Relaxed structures: Nb3Sc on amorphous Al2O3

The learned potential PET-MAD made the oxide and the electrode by melting and quenching. DFT then relaxed the atoms toward forces of 0.1 eV/Å.

A periodic stack of oxide and electrode (Al58Nb46O87Sc15), relaxed in r2SCAN:
206
Lattice="10.5 0 0 0 10.5 0 0 0 27.4174" pbc="T T T"
Al 2.876 5.858 0.007
O 9.134 1.906 0.312
Al 1.929 2.584 0.318
O 1.236 6.438 0.327
Al 5.054 0.991 0.435
O 3.679 2.087 0.429
Al 8.809 9.941 0.376
O 9.004 8.173 0.494
O 6.751 6.253 0.672
O 0.543 3.703 0.838
O 9.418 5.833 1.024
O 2.451 9.199 1.033
O 1.317 1.082 1.303
Al 5.417 5.248 1.371
Al 0.514 5.306 1.565
O 3.787 5.947 1.569
Al 8.036 7.094 1.572
O 8.494 0.115 1.989
O 5.866 1.033 1.988
Al 8.951 1.826 2.108
O 7.107 8.474 2.295
O 7.851 3.11 2.577
O 5.625 4.131 2.669
Al 2.3 9.141 2.786
Al 6.878 10.207 2.86
O 1.41 5.666 3.001
Al 1.094 0.902 3.113
O 10.244 2.038 3.239
Al 6.215 2.398 3.204
O 7.819 6.322 3.167
Al 3.273 6.12 3.273
O 0.589 9.585 3.29
O 2.803 0.178 3.512
Al 8.101 4.622 3.521
Al 6.52 7.599 3.782
O 2.801 7.78 3.788
O 5.153 6.445 3.978
O 5.732 9.324 3.999
O 7.23 1.052 4.089
O 9.748 4.498 4.087
O 3.415 4.726 4.332
Al 5.259 4.57 4.479
O 5.115 2.714 4.61
Al 0.563 5.556 4.584
Al 10.48 2.87 4.905
O 7.106 4.385 4.93
Al 0.129 8.946 4.887
O 1.259 1.548 4.979
O 0.543 7.241 5.123
Al 2.568 0.461 5.258
O 6.918 7.54 5.588
Al 2.489 7.756 5.637
O 9.188 9.508 5.636
Al 5.235 9.702 5.621
O 1.1 4.21 5.651
Al 7.675 1.077 5.79
O 8.982 2.441 5.916
O 1.685 9.432 5.87
O 4.158 0.574 6.011
Al 2.954 4.446 6.04
O 4.22 8.275 6.053
Al 5.351 6.849 6.195
Al 4.791 2.287 6.331
O 5.041 5.1 6.306
Al 7.657 3.647 6.436
O 6.776 10.123 6.43
O 2.585 6.213 6.516
Al 7.889 8.724 6.512
O 6.588 2.233 6.725
O 7.603 4.694 7.82
O 5.497 7.074 7.977
Sc 1.242 9.654 8.072
O 8.06 8.249 8.171
Sc 1.567 5.652 8.274
Sc 5.588 4.999 8.522
Sc 3.717 7.867 8.945
Al 6.565 7.963 9.184
Sc 8.675 5.613 9.326
Sc 4.213 0.365 9.399
Sc 0.038 2.361 9.385
Nb 3.167 3.223 9.911
Sc 9.028 9.138 9.89
Sc 6.872 1.887 10.099
Nb 1.022 7.687 10.267
Nb 1.681 0.038 10.741
Nb 3.36 5.787 10.792
Nb 0.639 4.844 10.93
Nb 6.232 9.701 11.431
Nb 5.425 3.975 11.454
Nb 6.666 6.691 11.523
Nb 9.113 1.035 11.643
Nb 8.494 3.864 11.944
Nb 3.521 8.837 11.89
Nb 4.259 1.278 12.142
Nb 9.406 6.927 12.106
Nb 1.008 2.414 12.162
Nb 0.311 9.488 12.826
Nb 1.682 6.845 12.918
Nb 2.94 3.891 13.126
Nb 6.745 1.671 13.256
Nb 4.525 6.684 13.29
Nb 8.284 9.341 13.539
Nb 0.094 4.836 13.857
Nb 2.034 0.804 14.025
Nb 5.569 4.243 14.078
Nb 7.592 6.383 14.092
Nb 9.497 1.615 14.198
Nb 5.667 9.352 14.195
Sc 2.874 8.828 14.887
Nb 10.309 7.472 15.059
Nb 8.518 3.837 15.16
Nb 4.458 1.473 15.262
Nb 2.636 5.885 15.33
Nb 1.278 2.916 15.596
Nb 5.326 6.764 15.947
Nb 7.157 0.818 15.964
Nb 10.191 10.228 16.109
Nb 7.688 8.577 16.238
Nb 6.287 3.663 16.645
Nb 3.674 3.837 16.639
Nb 0.52 5.434 16.96
Nb 8.273 5.732 16.98
Nb 4.898 9.311 17.001
Nb 2.248 0.922 17.112
Nb 9.604 2.413 17.317
Nb 1.664 8.544 17.367
Nb 9.749 8.002 17.979
Sc 3.456 6.407 18.273
Sc 5.175 1.552 18.41
Nb 6.692 7.236 18.386
Sc 8.033 10.47 18.672
Nb 0.286 0.546 18.778
Sc 1.674 3.457 18.98
Al 6.983 4.1 19.192
O 3.326 4.636 19.325
Sc 9.673 5.338 19.613
Al 1.164 7.911 19.964
O 9.846 7.314 20.225
O 6.193 1.213 20.272
O 8.397 3.812 20.275
O 6.959 7.382 20.549
Al 9.739 2.655 20.603
O 5.745 3.961 20.675
O 0.579 4.048 20.77
Al 4.233 4.857 20.789
O 8.254 9.647 20.862
Al 8.529 7.936 21.199
O 4.201 6.589 21.269
Al 6.882 0.02 21.388
O 1.709 7.568 21.542
Al 5.578 7.641 21.594
Al 6.107 2.533 21.696
O 5.54 9.456 22.012
O 3.241 4.518 22.255
O 7.395 1.365 22.43
O 4.521 1.846 22.41
O 9.668 2.974 22.534
Al 2.606 6.422 22.462
Al 0.657 4.008 22.574
O 8.813 7.343 22.916
Al 4.513 0.117 23.012
O 6.246 6.795 23
O 0.912 5.68 23.184
Al 3.435 3.053 23.297
O 6.246 3.522 23.311
O 2.897 10.282 23.318
Al 8.708 1.896 23.529
O 1.689 2.832 23.514
Al 6.103 5.197 23.8
Al 10.344 6.986 23.822
O 3.078 7.506 23.888
O 0.439 8.699 24.072
Al 7.43 7.494 24.243
Al 2.171 9.041 24.201
O 10.017 0.862 24.254
O 5.604 0.353 24.432
Al 5.898 2.125 24.619
O 4.604 5.388 24.616
Al 0.733 2.113 24.849
O 8.063 9.122 24.802
O 7.682 2.074 24.93
O 4.204 2.765 24.869
Al 9.745 9.728 24.932
Al 4.412 7.045 24.967
O 7.265 5.824 25.056
O 5.817 8.126 25.144
O 10.278 3.408 25.449
O 9.867 6.78 25.492
Al 6.37 9.745 25.653
O 2.332 9.475 25.953
O 1.565 1.552 26.285
O 5.839 2.079 26.617
Al 4.259 3.289 26.571
O 3.71 7.181 26.603
Al 7.643 1.985 26.693
Al 6.947 5.198 26.663
O 10.246 9.967 26.681
O 7.461 0.105 26.842
O 7.968 3.841 26.934
O 2.728 4.171 26.954
Al 9.703 3.511 27.053
O 5.329 4.568 27.148
Al 3.526 8.864 27.096
O 4.95 9.894 27.074
Al 10.111 6.979 27.155
Al 1.392 10.487 27.213

A periodic stack of oxide and electrode (Al58Nb46O87Sc15), relaxed in r2SCAN:
206
Lattice="10.5 0 0 0 10.5 0 0 0 27.0608" pbc="T T T"
O 7.346 2.452 0.119
O 2.336 9.633 0.172
O 6.891 7.439 0.313
O 2.523 1.605 0.393
Al 2.175 7.723 0.58
Al 0.51 9.847 0.605
Al 8.432 1.144 0.653
O 4.048 7.64 0.85
O 5.265 3.452 1.018
Al 7.011 4.174 1.01
O 0.312 2.951 1.198
Al 1.389 4.514 1.265
O 0.524 8.231 1.367
O 1.968 6.302 1.667
Al 2.679 0.506 1.808
O 10.333 5.167 2.005
O 6.485 5.571 2.122
Al 7.24 7.147 2.07
O 0.967 0.284 2.209
O 8.774 1.053 2.308
Al 4.202 3.286 2.433
Al 9.671 3.56 2.359
O 2.732 4.167 2.374
O 7.946 3.745 2.469
Al 0.144 6.859 2.456
Al 4.396 8.089 2.531
O 6.155 8.373 2.832
O 3.676 9.694 2.787
O 3.686 1.646 2.87
O 8.825 7.206 2.939
Al 10.186 0.97 3.312
Al 2.57 5.638 3.429
O 4.029 6.708 3.616
Al 6.82 4.542 3.705
O 10.166 2.781 3.866
O 5.119 3.908 3.858
Al 4.222 0.431 4.014
O 1.15 6.623 3.971
O 6.011 0.483 4.314
Al 6.413 9.261 4.393
O 6.848 6.147 4.661
O 10.05 0.115 4.766
O 2.53 4.377 4.847
Al 8.494 6.984 4.777
O 7.584 3.313 4.998
Al 5.162 6.704 5.048
O 9.482 5.41 5.093
O 7.857 8.724 5.106
Al 9.35 3.626 5.215
O 5.082 8.489 5.304
Al 6.655 1.843 5.441
Al 4.174 3.901 5.514
O 3.477 0.227 5.569
Al 0.484 6.444 5.58
O 9.917 7.768 5.743
Al 9.368 9.446 5.764
O 5.064 2.388 5.989
O 4.514 5.537 6.172
Al 1.586 4.014 6.357
O 10.435 3.356 6.603
O 7.54 1.004 6.704
O 2.434 8.167 6.654
Al 3.892 9.239 6.667
O 1.393 5.681 6.86
Al 3.701 1.395 6.971
O 2.963 3.111 6.971
O 9.695 9.902 7.455
Sc 3.31 6.536 7.643
Al 8.918 1.104 7.925
Sc 1.223 8.995 8.053
Sc 6.252 0.635 8.435
Sc 9.583 4.091 8.586
Nb 5.647 8.095 8.708
Sc 1.084 1.875 8.929
Sc 3.904 3.31 9.169
Sc 8.852 9.224 9.337
Nb 3.511 0.069 9.373
Nb 6.788 3.661 9.38
Nb 1.673 5.078 9.797
Nb 8.303 6.499 10.139
Nb 5.416 6.241 10.362
Nb 8.593 1.527 10.519
Nb 3.229 7.979 10.587
Nb 0.462 7.273 10.706
Nb 6.278 9.233 10.825
Nb 1.264 10.145 10.942
Nb 5.739 1.736 11.048
Sc 2.096 2.484 11.609
Nb 7.707 4.298 11.587
Nb 10.396 4.526 11.643
Nb 4.968 4.286 11.885
Nb 9.698 9.326 12.207
Nb 3.99 10.46 12.164
Nb 2.568 5.626 12.256
Nb 7.703 7.21 12.538
Nb 4.921 7.703 13.141
Nb 7.26 10.159 13.125
Nb 9.666 1.65 13.423
Nb 6.997 2.348 13.485
Nb 2.361 8.454 13.461
Sc 0.052 6.683 13.707
Nb 3.933 2.751 13.767
Nb 1.673 0.686 13.896
Nb 8.382 4.638 14.196
Nb 0.865 3.702 14.399
Nb 5.716 5.378 14.429
Nb 4.71 0.017 14.655
Nb 2.985 5.435 14.904
Nb 9.954 9.342 15.034
Sc 7.177 7.907 15.365
Nb 7.708 0.384 15.758
Nb 5.84 2.852 15.791
Nb 4.207 7.922 16.091
Nb 3.01 2.186 16.238
Nb 8.988 3.056 16.179
Nb 0.259 1.295 16.314
Nb 9.505 5.893 16.35
Nb 2.143 9.758 16.281
Nb 1.25 7.262 16.496
Nb 5.11 0.153 17.044
Nb 6.923 5.282 16.973
Nb 4.297 5.332 17.109
Sc 1.339 4.346 17.378
Nb 7.277 1.999 18.084
Nb 5.055 3.196 18.434
Sc 6.341 8.282 18.515
Al 2.895 0.94 18.667
Sc 9.644 7.593 18.851
Sc 2.712 8.222 18.909
Sc 8.85 4.465 19.034
O 8.144 8.857 19.143
O 2.007 10.042 19.453
O 7.407 0.759 20.072
O 4.204 1.222 20.056
O 5.445 9.219 20.26
O 9.875 0.783 20.431
Al 8.673 9.961 20.385
Al 8.67 2.138 20.48
O 4.739 3.712 20.525
Al 5.722 0.458 20.586
O 1.815 1.824 20.592
Al 0.989 0.171 20.717
O 9.856 3.593 20.689
O 10.191 8.72 20.745
Al 7.662 6.391 20.839
Al 3.469 2.534 21.031
O 5.739 6.618 20.975
Al 0.884 3.131 21.334
O 3.004 8.048 21.3
Al 5.562 4.911 21.423
Al 4.785 8.056 21.39
O 2.345 4.09 21.543
O 7.319 4.723 21.537
O 8.268 9.724 22.164
O 5.931 0.883 22.301
O 8.274 2.194 22.288
Al 9.43 8.31 22.302
O 8.06 7.182 22.437
O 1.267 10.234 22.469
Al 1.861 8.505 22.626
Al 8.306 3.897 22.743
O 3.808 2.424 22.817
O 0.692 2.444 22.987
Al 3.289 4.103 23.023
O 5.428 8.449 23.029
Al 7.716 0.685 23.105
O 4.852 4.939 23.09
O 0.292 7.837 23.356
O 9.721 4.632 23.497
Al 6.955 7.783 23.682
Al 0.599 0.845 23.763
Al 5.057 1.512 23.775
Al 0.581 3.769 24.136
O 2.777 8.28 24.052
O 9.387 0.437 24.161
O 2.152 4.649 24.231
Al 4.264 9.038 24.245
O 7.43 4.08 24.287
O 3.946 0.253 24.516
O 6.613 0.657 24.582
Al 5.773 4.765 24.681
O 6.558 6.474 24.829
O 8.016 8.511 24.923
O 5.163 2.998 25.105
O 1.537 1.223 25.23
Al 0.345 7.465 25.158
Al 8.889 4.529 25.323
O 9.525 6.308 25.535
O 10.222 3.321 25.61
Al 9.05 9.934 25.594
O 5.234 8.72 25.692
Al 2.703 5.349 25.8
O 4.466 5.683 25.877
Al 7.897 6.854 26.018
O 10.451 8.955 26.014
Al 6.181 10.208 26.029
Al 3.038 0.547 26.105
O 1.788 6.865 26.074
Al 5.211 7.188 26.625
Al 0.89 2.287 26.71
Al 5.599 2.36 26.721
O 1.968 4.107 26.732
O 7.771 5.037 26.699
O 4.947 0.726 26.826
O 7.739 10.24 26.844
O 10.04 0.739 26.936

A periodic stack of oxide and electrode (Al58Nb46O87Sc15), relaxed in r2SCAN:
206
Lattice="10.5 0 0 0 10.5 0 0 0 27.4606" pbc="T T T"
O 8.868 7.938 0.056
O 6.633 10.259 0.316
O 1.149 0.528 0.383
O 8.827 1.565 0.437
O 6.337 7.118 0.628
Al 7.087 5.551 0.718
Al 7.246 8.598 0.663
Al 10.043 6.769 0.761
Al 2.725 1.054 1.278
Al 10.352 1.317 1.269
Al 4.038 5.832 1.302
O 5.553 4.718 1.383
Al 2.4 8.334 1.53
Al 7.683 0.687 1.704
O 8.726 5.838 1.656
O 0.962 7.234 1.756
O 6.541 1.908 2.114
O 3.7 2.324 2.071
O 2.778 4.922 2.202
Al 5.356 3.106 2.303
O 3.817 7.437 2.256
O 7.648 9.321 2.289
O 2.675 10.015 2.321
O 1.098 2.064 2.422
O 9.3 0.947 2.701
Al 1.616 5.728 3.304
Al 2.931 3.214 3.399
Al 8.774 5.556 3.39
Al 0.028 1.586 3.794
O 4.696 3.712 3.86
Al 7.396 8.674 3.885
O 7.838 4.244 3.97
O 10.445 5.463 3.964
Al 2.443 10.48 4.045
Al 3.968 7.705 4.082
O 8.195 7.073 4.199
O 2.198 7.133 4.289
O 0.667 10.459 4.338
O 1.99 4.253 4.433
O 5.748 8.359 4.437
O 2.94 1.602 4.57
O 3.346 9.287 4.967
O 8.147 9.916 4.992
O 10.322 2.697 5.116
O 4.625 6.338 5.242
Al 4.867 4.576 5.345
Al 9.905 9.728 5.385
Al 0.541 4.354 5.504
Al 7.853 3.825 5.649
O 10.191 7.981 5.679
O 5.572 1.223 5.915
Al 8.816 6.817 5.891
Al 1.363 7.322 5.854
Al 5.732 7.527 6.05
Al 7.184 0.627 6.11
Al 3.931 1.742 6.077
O 8.157 2.14 6.242
O 6.327 4.417 6.333
O 9.108 5.074 6.328
O 3.858 3.566 6.516
O 1.411 5.703 6.494
O 7.372 7.445 6.716
O 10.173 0.274 6.753
Al 3.369 9.389 6.782
Al 9.977 2.086 6.884
O 1.899 8.442 7.114
O 1.049 3.354 7.165
O 4.755 8.395 7.212
O 3.272 0.575 7.315
Al 2.487 4.557 7.501
O 7.181 10.106 7.56
Sc 5.458 3.971 8.203
Al 7.757 8.472 8.245
Sc 0.186 9.797 8.494
Sc 8.82 5.068 8.845
Sc 6.123 0.522 9.128
Nb 2.016 7.213 9.056
Sc 0.857 3.105 9.264
Nb 4.481 7.797 9.299
Nb 8.621 1.922 9.466
Sc 2.993 0.707 9.567
Nb 3.547 4.885 10.153
Nb 9.878 7.578 10.251
Nb 6.51 6.703 10.636
Nb 6.796 3.835 10.757
Nb 7.94 9.28 10.814
Nb 0.189 0.748 11.018
Nb 2.013 8.82 11.117
Nb 0.977 5.481 11.215
Nb 4.872 9.672 11.418
Nb 9.403 3.604 11.512
Nb 4.631 2.336 11.588
Nb 7.622 1.087 11.822
Nb 3.73 6.856 11.932
Nb 1.804 3.027 12.243
Nb 8.531 6.241 12.407
Nb 9.692 9.279 12.755
Nb 2.541 0.443 12.918
Nb 5.578 5.172 12.96
Nb 0.951 7.276 13.345
Nb 6.63 8.063 13.331
Nb 10.144 1.765 13.501
Nb 7.346 3.22 13.643
Nb 5.484 0.41 13.695
Nb 2.629 5.09 13.909
Nb 3.607 8.581 14.031
Nb 4.115 2.734 14.324
Nb 10.305 4.814 14.293
Nb 8.188 0.138 14.533
Nb 9.114 7.731 15.164
Nb 7.573 5.712 15.262
Sc 0.702 9.924 15.336
Nb 1.444 2.414 15.437
Nb 4.737 6.505 15.476
Nb 3.663 0.107 15.806
Nb 9.017 2.915 15.888
Nb 6.297 8.974 15.901
Nb 1.466 7.046 16.025
Nb 6.446 1.529 16.139
Nb 5.717 4.118 16.156
Nb 2.431 4.67 16.497
Nb 3.781 8.129 17.288
Nb 9.745 5.492 17.366
Sc 8.733 0.289 17.535
Sc 3.757 2.39 17.476
Nb 10.075 8.168 17.863
Sc 7.082 6.976 18.02
Nb 5.343 10.193 18.125
Sc 0.317 2.823 18.338
Sc 2.035 9.948 18.319
Sc 7.668 3.476 18.512
Sc 4.461 5.511 18.77
O 9.091 1.855 19.102
Sc 1.598 6.446 19.117
O 6.097 6.106 19.773
Al 9.217 6.168 19.971
Al 8.804 9.057 20.101
O 3.014 5.455 20.198
O 7.432 10.447 20.434
O 2.771 9.911 20.467
O 4.985 0.851 20.607
O 7.004 3.233 20.607
Al 3.595 8.248 20.616
Al 8.734 1.161 20.677
O 8.117 7.565 20.81
O 5.391 8.572 20.775
O 1.357 1.371 20.902
O 3.693 2.878 20.926
Al 5.452 2.527 21.049
Al 0.905 9.965 20.958
Al 3.19 1.084 21.124
Al 6.437 7.156 21.133
O 9.683 10.257 21.165
Al 5.989 10.104 21.345
Al 2.987 4.388 21.547
O 9.191 5.191 21.608
O 9.239 2.448 21.824
Al 8.083 3.833 21.927
Al 0.52 2.458 22.001
O 1.262 4.079 21.951
O 3.415 7.621 22.39
O 0.699 6.944 22.622
O 1.27 9.586 22.639
Al 0.15 5.365 22.661
O 5.696 2.4 22.789
O 4.107 4.854 22.823
O 3.36 0.812 22.912
O 6.197 6.88 22.852
O 5.908 10.163 23.062
Al 1.875 7.991 23.317
O 7.268 4.332 23.395
O 0.807 1.859 23.598
Al 4.42 6.536 23.639
Al 1.912 0.253 23.81
Al 4.913 1.118 23.795
Al 5.302 3.865 23.869
Al 7.055 5.944 24.142
O 0.012 4.626 24.266
Al 5.91 9.201 24.592
O 4.316 2.62 24.773
O 5.489 5.399 24.804
O 2.514 6.515 24.796
O 2.317 9.082 24.773
Al 0.555 3.006 24.919
O 4.729 7.912 24.893
O 8.563 6.441 25.012
O 5.13 0.131 25.307
O 7.424 8.841 25.264
O 1.95 0.936 25.485
Al 8.945 8.215 25.712
Al 9.409 5 25.764
O 10.383 9.177 25.75
O 9.61 3.108 25.889
O 1.976 3.624 25.933
Al 3.243 7.829 25.866
Al 3.118 2.195 25.95
Al 1.97 5.446 26.168
Al 1.363 9.889 26.331
O 6.58 2.232 26.386
Al 5.626 0.878 26.83
Al 8.129 2.767 26.798
O 0.233 5.787 26.808
O 7.972 4.594 26.95
O 3.255 6.204 27.183
O 3.865 1.304 27.304
O 2.522 8.771 27.263

A periodic stack of oxide and electrode (Al58Nb46O87Sc15), relaxed in r2SCAN:
206
Lattice="10.5 0 0 0 10.5 0 0 0 27.0309" pbc="T T T"
O 8.002 2.735 0.069
O 8.994 5.309 0.071
O 8.273 10.49 0.226
Al 4.985 4.67 0.38
O 5.388 2.903 0.596
O 5.988 6.058 0.641
Al 7.754 6.561 0.595
O 3.826 7.917 0.727
O 3.27 4.782 0.881
O 4.7 0.237 1.035
Al 2.193 7.129 1.106
Al 0.828 1.582 1.33
O 0.765 5.86 1.3
Al 3.118 9.651 1.307
Al 6.943 2.712 1.547
O 7.081 8.166 1.465
Al 5.356 7.545 1.711
O 1.61 3.031 1.827
Al 8.566 0.208 1.92
O 2.222 0.64 1.947
O 1.587 8.655 1.859
O 7.019 1.045 2.314
O 9.893 1.344 2.316
O 8.471 6.264 2.273
Al 2.155 4.651 2.41
O 9.368 9.242 2.401
O 6.821 4.008 2.659
Al 10.142 5.86 2.72
O 2.742 6.365 2.743
Al 5.438 0.208 2.788
O 4.851 8.987 2.764
Al 8.264 7.96 2.863
Al 2.744 2.053 3.05
O 5.669 6.714 3.328
Al 0.507 8.834 3.379
O 3.297 3.735 3.478
O 4.318 1.372 3.584
O 0.595 4.732 3.671
Al 6.589 5.257 3.829
O 10.014 7.311 3.801
Al 10.277 1.363 4.061
O 1.487 1.791 4.334
Al 5.725 8.406 4.35
Al 2.999 6.933 4.357
O 7.584 8.135 4.481
O 1.895 8.347 4.512
O 10.406 10.137 4.545
O 5.843 10.211 4.612
O 8.888 2.014 4.777
Al 3.84 4.149 5.082
O 5.479 4.728 5.191
O 7.765 5.682 5.231
Al 4.801 0.994 5.303
O 4.228 7.922 5.304
Al 0.936 4.744 5.441
O 2.639 5.458 5.372
Al 9.008 7.041 5.375
Al 2.877 9.011 5.835
O 3.245 0.221 5.945
Al 2.024 1.708 6.049
Al 7.814 1.68 6.058
O 3.598 2.691 6.083
O 10.454 6.012 6.121
Al 9.831 10.001 6.227
O 6.055 1.859 6.275
O 0.92 3.249 6.46
O 9.719 8.272 6.531
Al 6.542 5.31 6.585
O 8.28 0.098 6.739
O 0.629 0.706 6.915
O 1.961 8.429 7.246
O 8.594 2.525 7.449
Al 0.51 7.263 7.383
Al 10.422 2.305 7.748
Sc 4.885 2.754 7.867
Sc 7.781 0.548 8.72
Sc 1.66 9.962 8.694
Sc 8.132 3.913 8.887
Nb 0.615 4.921 8.996
Nb 3.534 6.837 9.057
Nb 5.657 5.516 9.191
Nb 8.92 6.844 9.492
Nb 4.96 0.293 9.735
Nb 6.313 8.02 10.164
Nb 2.719 1.504 10.279
Nb 2.694 4.448 10.38
Nb 10.456 2.09 10.479
Nb 9.629 9.961 10.52
Sc 1.331 7.272 10.959
Nb 3.885 8.931 11.089
Sc 5.23 3.056 11.15
Nb 10.055 4.888 11.26
Nb 7.982 2.262 11.407
Nb 7.272 5.453 11.403
Nb 6.813 10.155 11.847
Nb 4.111 5.937 11.984
Nb 8.896 8.001 11.959
Nb 1.356 10.168 12.126
Nb 4.05 0.725 12.664
Sc 1.602 2.665 12.698
Nb 6.108 7.457 12.977
Nb 9.474 0.734 13.371
Nb 9.161 3.445 13.424
Nb 3.161 8.112 13.627
Nb 6.316 4.541 13.781
Nb 8.673 6.228 13.849
Nb 6.495 1.66 14.11
Nb 3.977 3.391 14.099
Sc 1.33 5.356 14.066
Sc 0.448 8.227 14.165
Nb 8.072 9.092 14.439
Nb 5.272 9.594 14.395
Nb 2.352 0.257 14.834
Nb 3.845 5.941 15.282
Nb 0.559 2.681 15.364
Nb 8.551 4.503 15.946
Nb 6.495 6.854 15.891
Nb 10.397 10.42 16.008
Nb 8.172 1.716 16.174
Nb 4.516 1.126 16.379
Sc 5.686 3.775 16.506
Nb 2.649 3.615 16.649
Nb 9.177 7.562 16.587
Nb 4.245 8.707 16.551
Nb 6.933 9.807 16.909
Sc 1.656 7.979 17.014
Nb 0.277 5.318 17.18
Nb 2.108 0.811 17.549
Nb 10.19 2.488 17.678
Sc 4.337 6.133 18.044
Nb 7.814 5.452 18.274
Sc 9.166 10.078 18.562
Nb 6.989 7.731 18.709
Sc 4.431 9.678 19.013
Sc 6.425 1.706 19.054
O 9.84 5.611 19.25
Al 10.053 7.422 19.337
O 2.738 0.072 19.964
O 10.307 0.151 20.197
O 8.624 8.047 20.377
O 1.06 7.928 20.451
Al 1.268 9.721 20.487
Al 3.952 1.379 20.629
O 7.871 1.8 20.69
O 7.875 4.446 20.673
Al 9.724 4.7 20.722
O 5.37 2.793 20.835
O 10.422 3.027 20.93
Al 9.546 1.486 21.009
O 2.915 2.813 21.245
O 1.13 5.314 21.157
O 6.313 7.042 21.243
Al 2.057 6.811 21.548
Al 6.963 3.061 21.616
Al 1.453 3.647 21.613
O 3.729 5.531 21.671
O 3.548 8.04 21.743
Al 4.308 3.856 21.802
Al 7.573 8.276 21.803
Al 7.538 5.727 22.037
O 9.33 5.545 22.228
Al 4.814 6.831 22.2
O 1.576 9.989 22.26
O 4.177 0.574 22.432
O 7.15 9.792 22.37
O 6.315 4.536 22.59
Al 3.273 9.563 22.63
O 9.569 0.853 22.695
O 6.766 1.926 23.15
O 7.722 7.182 23.238
Al 7.874 0.539 23.262
O 1.017 4.011 23.289
Al 0.168 5.634 23.349
O 1.355 7 23.312
Al 0.516 0.198 23.474
O 4.445 3.257 23.504
Al 5.059 1.588 23.626
O 5.213 6.48 23.912
O 1.256 1.558 24.349
Al 5.407 4.673 24.295
O 3.317 8.859 24.265
Al 0.486 3.156 24.715
Al 6.806 7.022 24.774
Al 1.699 8.072 24.794
O 0.782 9.616 24.839
O 8.2 0.146 24.939
O 9.914 5.396 24.889
O 9.291 2.791 25.034
O 4.913 0.786 25.24
O 6.972 5.053 25.165
O 5.963 8.76 25.474
Al 4.365 9.505 25.571
O 4.337 4.457 25.74
Al 1.661 0.616 25.849
Al 8.447 4.226 25.81
O 1.161 4.107 26.078
O 7.998 7.575 26.077
Al 7.584 9.332 26.106
Al 8.877 1.382 26.207
O 1.463 7.055 26.252
O 2.882 2.057 26.465
Al 2.804 3.822 26.49
Al 0.22 5.667 26.515
O 2.85 9.951 26.502
O 0.213 1.172 26.765
Al 4.519 1.515 26.886
